Relaxed point defects in Ti3NbC2N2 (R-3m)

Each is one defect in a periodic cell, named by the atoms that it adds and removes. Nearby atoms may have rearranged, and its site needn't be the most stable one. Unless it was free, the lattice is the bulk crystal's, which may come from another functional.

Cu in place of one Ti atom (C24CuN24Nb12Ti35), relaxed in r2SCAN:
96
Lattice="9.1727 5.2959 0 0 -10.5917 0 3.0576 -3.5306 -9.9878" pbc="T T T"
Ti 10.718 -6.215 -9.985
Cu 3.208 -3.459 -9.966
Ti 9.178 -3.529 -9.983
Ti 12.228 -3.528 -9.986
Ti 7.646 -0.88 -9.986
Ti 10.721 -0.843 -9.986
N 3.053 -12.279 -8.759
N 4.59 -9.707 -8.796
N 7.641 -9.709 -8.795
N 3.058 -7.054 -8.795
N 6.117 -7.063 -8.795
N 9.178 -7.065 -8.793
N 4.654 -4.457 -8.757
N 7.647 -4.411 -8.794
N 10.702 -4.411 -8.793
N 6.11 -1.768 -8.795
N 9.171 -1.766 -8.794
N 10.632 0.842 -8.764
Ti 3.053 -10.559 -7.499
Ti 6.106 -10.595 -7.519
Ti 7.656 -7.952 -7.521
Ti 10.713 -7.954 -7.548
Ti 4.594 -7.933 -7.526
Ti 3.058 -5.282 -7.549
Ti 6.144 -5.311 -7.499
Ti 9.184 -5.298 -7.526
Ti 4.573 -2.651 -7.544
Ti 7.637 -2.656 -7.519
Ti 10.699 -2.639 -7.521
Ti 9.149 -0.021 -7.504
C 3.058 -8.816 -6.325
C 6.118 -8.825 -6.329
C 4.589 -6.174 -6.33
C 7.656 -6.182 -6.322
C 10.702 -6.179 -6.326
C 3.058 -3.53 -6.344
C 6.115 -3.531 -6.327
C 9.173 -3.533 -6.325
C 4.585 -0.883 -6.33
C 7.635 -0.89 -6.325
C 10.703 -0.881 -6.33
C 9.176 1.766 -6.328
Nb 1.53 -9.705 -4.981
Nb 4.589 -9.702 -4.993
Nb 3.062 -7.063 -5.007
Nb 6.117 -7.062 -4.983
Nb 9.171 -7.056 -4.992
Nb 4.583 -4.409 -5.005
Nb 7.649 -4.416 -4.979
Nb 3.061 -1.767 -4.995
Nb 6.116 -1.763 -5
Nb 9.171 -1.762 -4.982
Nb 7.644 0.876 -4.994
Nb 10.702 0.881 -5.006
C 3.056 -10.591 -3.658
C 1.529 -7.943 -3.656
C 4.597 -7.935 -3.659
C 7.648 -7.942 -3.656
C 3.059 -5.292 -3.662
C 6.118 -5.294 -3.658
C 7.644 -2.65 -3.655
C 1.53 -2.647 -3.661
C 4.575 -2.643 -3.665
C 6.115 0.001 -3.656
C 9.175 -0.01 -3.662
C 9.175 -5.296 -3.643
Ti 3.084 -8.804 -2.485
Ti 1.535 -6.184 -2.467
Ti 4.596 -6.166 -2.466
Ti 3.049 -3.523 -2.461
Ti 6.086 -3.516 -2.485
Ti 4.577 -0.875 -2.466
Ti 7.641 -0.894 -2.463
Ti 9.176 1.735 -2.486
Ti 6.128 1.769 -2.466
Ti 7.662 -6.171 -2.43
Ti 9.17 -3.545 -2.441
Ti 1.518 -0.875 -2.443
N 1.603 -9.664 -1.234
N 3.06 -7.059 -1.191
N 6.121 -7.059 -1.192
N 1.53 -4.415 -1.193
N 4.585 -4.413 -1.194
N 7.576 -4.378 -1.224
N 3.052 -1.76 -1.193
N 6.116 -1.762 -1.191
N 9.174 -1.772 -1.191
N 4.591 0.883 -1.19
N 7.643 0.881 -1.192
N 9.168 3.456 -1.224
Ti 1.514 -7.966 0.001
Ti 3.061 -5.292 -0.003
Ti 6.16 -5.294 0
Ti 4.586 -2.651 0
Ti 1.506 -2.617 -0.005
Ti 3.032 -0.006 0.001

Cu in place of one Nb atom (C24CuN24Nb11Ti36), relaxed in r2SCAN:
96
Lattice="9.1727 5.2959 0 0 -10.5917 0 3.0576 -3.5306 -9.9878" pbc="T T T"
Ti 3.055 -8.836 -9.97
Ti 9.183 -8.83 -9.986
Ti 4.592 -6.182 -9.969
Ti 7.646 -6.169 -9.97
Ti 10.705 -6.164 -9.987
Ti 6.109 -3.522 -9.968
N 3.055 -12.358 -8.791
N 4.592 -9.713 -8.794
N 7.645 -9.715 -8.801
N 3.057 -7.057 -8.799
N 6.117 -7.062 -8.782
N 9.174 -7.057 -8.798
N 4.579 -4.416 -8.793
N 7.648 -4.41 -8.793
N 10.708 -4.405 -8.789
N 6.115 -1.773 -8.793
N 9.173 -1.761 -8.799
N 10.692 0.885 -8.798
Ti 3.078 -10.586 -7.523
Ti 6.117 -10.642 -7.55
Ti 4.619 -7.929 -7.482
Ti 7.616 -7.925 -7.493
Ti 10.684 -7.93 -7.522
Ti 3.015 -5.272 -7.548
Ti 6.113 -5.329 -7.487
Ti 9.214 -5.27 -7.542
Ti 4.582 -2.671 -7.514
Ti 7.648 -2.668 -7.525
Ti 10.718 -2.637 -7.525
Ti 9.153 0.008 -7.516
C 6.116 -8.851 -6.349
C 3.067 -8.821 -6.325
C 4.564 -6.167 -6.348
C 7.667 -6.165 -6.349
C 10.703 -6.175 -6.325
C 3.055 -3.532 -6.327
C 6.115 -3.541 -6.324
C 9.176 -3.532 -6.325
C 4.589 -0.885 -6.325
C 7.641 -0.884 -6.328
C 10.701 -0.879 -6.328
C 9.164 1.77 -6.327
Nb 1.529 -9.709 -4.994
Nb 4.608 -9.67 -4.993
Nb 3.102 -7.058 -4.994
Cu 6.115 -7.061 -4.994
Nb 9.128 -7.064 -4.993
Nb 4.609 -4.453 -4.99
Nb 7.622 -4.452 -4.995
Nb 1.529 -4.413 -4.994
Nb 3.058 -1.766 -4.991
Nb 6.115 -1.765 -4.994
Nb 9.173 -1.764 -4.997
Nb 7.622 0.923 -4.998
C 3.054 -10.591 -3.662
C 1.528 -7.947 -3.662
C 3.066 -5.301 -3.661
C 9.163 -5.301 -3.663
C 1.53 -2.651 -3.66
C 4.589 -2.646 -3.66
C 7.641 -2.646 -3.662
C 6.115 0.011 -3.664
C 9.176 0.001 -3.661
C 4.563 -7.957 -3.639
C 7.666 -7.956 -3.64
C 6.115 -5.271 -3.639
Ti 1.546 -6.192 -2.466
Ti 4.615 -6.197 -2.495
Ti 7.612 -6.194 -2.505
Ti 3.077 -3.539 -2.472
Ti 9.152 -3.536 -2.465
Ti 1.512 -0.894 -2.463
Ti 4.583 -0.862 -2.463
Ti 7.648 -0.86 -2.474
Ti 6.117 1.799 -2.501
Ti 3.016 -8.853 -2.446
Ti 6.114 -3.481 -2.438
Ti 9.215 1.742 -2.439
N 1.522 -9.717 -1.199
N 3.056 -7.066 -1.19
N 6.113 -7.06 -1.206
N 1.538 -4.415 -1.19
N 4.585 -4.407 -1.186
N 7.638 -4.409 -1.194
N 3.057 -1.769 -1.189
N 6.116 -1.758 -1.195
N 9.175 -1.765 -1.196
N 4.582 0.88 -1.194
N 7.651 0.885 -1.194
N 9.174 3.527 -1.189
Ti 1.525 -7.958 -0.001
Ti 3.048 -5.292 -0.002
Ti 9.176 -5.287 -0.018
Ti 6.122 -0.009 -0.02
Ti 4.584 2.638 -0.018
Ti 7.638 2.651 -0.019

Cu in place of one C atom (C23CuN24Nb12Ti36), relaxed in r2SCAN:
96
Lattice="9.1727 5.2959 0 0 -10.5917 0 3.0576 -3.5306 -9.9878" pbc="T T T"
Ti 7.627 -11.475 -9.973
Ti 7.654 -6.193 -9.969
Ti 12.211 -3.519 -9.971
Ti 3.071 -3.53 -9.943
N 3.061 -12.337 -8.806
N 4.59 -9.705 -8.797
N 7.644 -9.706 -8.796
N 3.059 -7.104 -8.814
N 6.117 -7.063 -8.789
N 9.136 -7.04 -8.812
N 4.605 -4.421 -8.806
N 7.647 -4.412 -8.794
N 10.703 -4.41 -8.794
N 9.175 -1.766 -8.798
N 6.157 -1.742 -8.812
N 10.688 0.875 -8.803
Ti 10.541 -7.846 -7.655
Ti 3.051 -5.48 -7.661
Ti 4.753 -2.553 -7.66
Ti 3.062 -10.627 -7.506
Ti 6.129 -10.578 -7.513
Ti 4.603 -7.96 -7.515
Ti 7.622 -7.944 -7.518
Ti 6.089 -5.276 -7.509
Ti 9.175 -5.268 -7.524
Ti 7.669 -2.654 -7.515
Ti 10.693 -2.665 -7.513
Ti 9.203 0.018 -7.503
Cu 3.061 -3.528 -6.424
C 3.06 -8.83 -6.325
C 6.117 -8.824 -6.325
C 4.585 -6.181 -6.331
C 7.642 -6.175 -6.324
C 10.699 -6.179 -6.328
C 6.12 -3.526 -6.328
C 9.175 -3.531 -6.322
C 4.593 -0.884 -6.33
C 7.651 -0.878 -6.325
C 10.709 -0.884 -6.33
C 9.175 1.773 -6.33
Nb 4.599 -9.706 -4.999
Nb 6.107 -7.076 -4.988
Nb 9.197 -7.074 -4.996
Nb 3.057 -7.032 -5
Nb 7.656 -4.405 -4.992
Nb 10.692 -4.411 -4.995
Nb 6.098 -1.777 -5
Nb 9.177 -1.768 -4.998
Nb 7.638 0.897 -4.996
Nb 4.686 -4.469 -4.884
Nb 3.068 -1.656 -4.88
Nb 10.609 0.83 -4.881
C 1.532 -7.946 -3.655
C 4.587 -7.944 -3.655
C 7.646 -7.939 -3.655
C 9.173 -5.294 -3.657
C 7.649 -2.646 -3.655
C 6.12 0.002 -3.656
C 3.059 -10.571 -3.634
C 3.06 -5.299 -3.643
C 6.136 -5.303 -3.635
C 1.527 -2.643 -3.642
C 4.593 -2.644 -3.643
C 9.159 -0.008 -3.634
Ti 3.072 -8.828 -2.471
Ti 7.646 -6.168 -2.474
Ti 3.056 -3.529 -2.483
Ti 9.175 -3.536 -2.456
Ti 7.654 -0.88 -2.474
Ti 6.123 1.766 -2.453
Ti 1.545 -6.189 -2.444
Ti 4.579 -6.183 -2.444
Ti 6.111 -3.508 -2.443
Ti 1.509 -0.882 -2.447
Ti 4.602 -0.883 -2.444
Ti 9.172 1.773 -2.442
N 1.524 -9.707 -1.191
N 3.06 -7.061 -1.195
N 6.116 -7.065 -1.196
N 1.537 -4.413 -1.185
N 4.585 -4.415 -1.184
N 7.651 -4.411 -1.191
N 3.063 -1.767 -1.186
N 6.122 -1.757 -1.195
N 9.174 -1.764 -1.197
N 4.595 0.884 -1.197
N 7.64 0.883 -1.195
N 9.171 3.536 -1.19
Ti 1.511 -7.927 -0.012
Ti 3.059 -5.282 -0.014
Ti 6.133 -5.323 -0.011
Ti 1.564 -2.642 -0.01
Ti 7.661 -2.639 -0.014
Ti 3.065 -0.005 -0.012
Ti 6.109 -0.002 -0.019
Ti 7.628 2.656 -0.014

Cu in place of one N atom (C24CuN23Nb12Ti36), relaxed in r2SCAN:
96
Lattice="9.1727 5.2959 0 0 -10.5917 0 3.0576 -3.5306 -9.9878" pbc="T T T"
Ti 3.075 -14.101 -9.987
Ti 4.568 -11.476 -9.977
Ti 10.71 -6.197 -9.979
Ti 9.167 -3.522 -9.979
Ti 7.662 -0.882 -9.983
Ti 10.69 -0.898 -9.985
N 3.057 -12.359 -8.786
N 4.575 -9.732 -8.789
N 7.658 -9.732 -8.792
N 3.03 -7.06 -8.791
Cu 6.115 -7.062 -8.756
N 9.199 -7.063 -8.789
N 4.572 -4.391 -8.79
N 7.655 -4.39 -8.789
N 10.701 -4.413 -8.801
N 6.116 -1.764 -8.802
N 9.173 -1.764 -8.788
N 10.702 0.882 -8.806
Ti 3.056 -10.608 -7.53
Ti 6.112 -10.569 -7.514
Ti 4.445 -8.025 -7.454
Ti 7.786 -8.027 -7.457
Ti 10.722 -7.934 -7.527
Ti 3.075 -5.308 -7.512
Ti 9.156 -5.307 -7.516
Ti 6.12 -5.135 -7.453
Ti 4.568 -2.64 -7.527
Ti 7.661 -2.639 -7.531
Ti 10.683 -2.636 -7.527
Ti 9.166 -0.025 -7.523
C 3.025 -8.845 -6.306
C 6.115 -8.83 -6.33
C 4.582 -6.177 -6.33
C 7.646 -6.176 -6.331
C 10.702 -6.182 -6.323
C 3.059 -3.529 -6.326
C 6.115 -3.493 -6.307
C 9.171 -3.53 -6.323
C 4.585 -0.883 -6.323
C 7.646 -0.881 -6.324
C 10.702 -0.884 -6.325
C 9.206 1.747 -6.308
Nb 4.593 -9.713 -4.979
Nb 3.058 -7.062 -4.977
Nb 6.111 -7.061 -5.031
Nb 9.164 -7.051 -4.979
Nb 1.536 -4.412 -5.002
Nb 4.575 -4.414 -4.982
Nb 7.647 -4.416 -4.979
Nb 10.7 -4.419 -4.999
Nb 3.057 -1.771 -4.985
Nb 6.124 -1.758 -4.997
Nb 9.176 -1.763 -4.982
Nb 7.639 0.883 -4.979
C 3.055 -10.592 -3.662
C 1.524 -7.947 -3.658
C 4.59 -7.944 -3.66
C 7.639 -7.943 -3.66
C 3.058 -5.295 -3.657
C 6.117 -5.299 -3.664
C 9.171 -5.293 -3.657
C 1.532 -2.648 -3.66
C 4.585 -2.645 -3.66
C 7.647 -2.646 -3.659
C 6.116 0.003 -3.656
C 9.173 -0.002 -3.661
Ti 1.523 -6.173 -2.478
Ti 4.606 -6.176 -2.48
Ti 7.641 -6.186 -2.453
Ti 6.115 -3.53 -2.479
Ti 9.166 -3.531 -2.475
Ti 1.535 -0.88 -2.477
Ti 4.574 -0.874 -2.475
Ti 9.185 1.748 -2.478
Ti 6.116 1.776 -2.479
Ti 3.045 -8.825 -2.45
Ti 3.064 -3.531 -2.436
Ti 7.637 -0.879 -2.448
N 1.527 -9.711 -1.196
N 3.057 -7.103 -1.22
N 6.112 -7.063 -1.197
N 1.516 -4.422 -1.209
N 4.6 -4.42 -1.21
N 7.643 -4.409 -1.196
N 3.057 -1.75 -1.211
N 9.177 -1.767 -1.195
N 6.152 -1.746 -1.222
N 4.59 0.881 -1.195
N 7.644 0.888 -1.196
N 9.136 3.55 -1.22
Ti 3.049 -5.453 -0.084
Ti 1.392 -2.566 -0.08
Ti 4.724 -2.568 -0.082
Ti 0.018 -5.286 -0.001
Ti 6.097 -5.282 -0.008
Ti 3.061 -0.025 -0.002
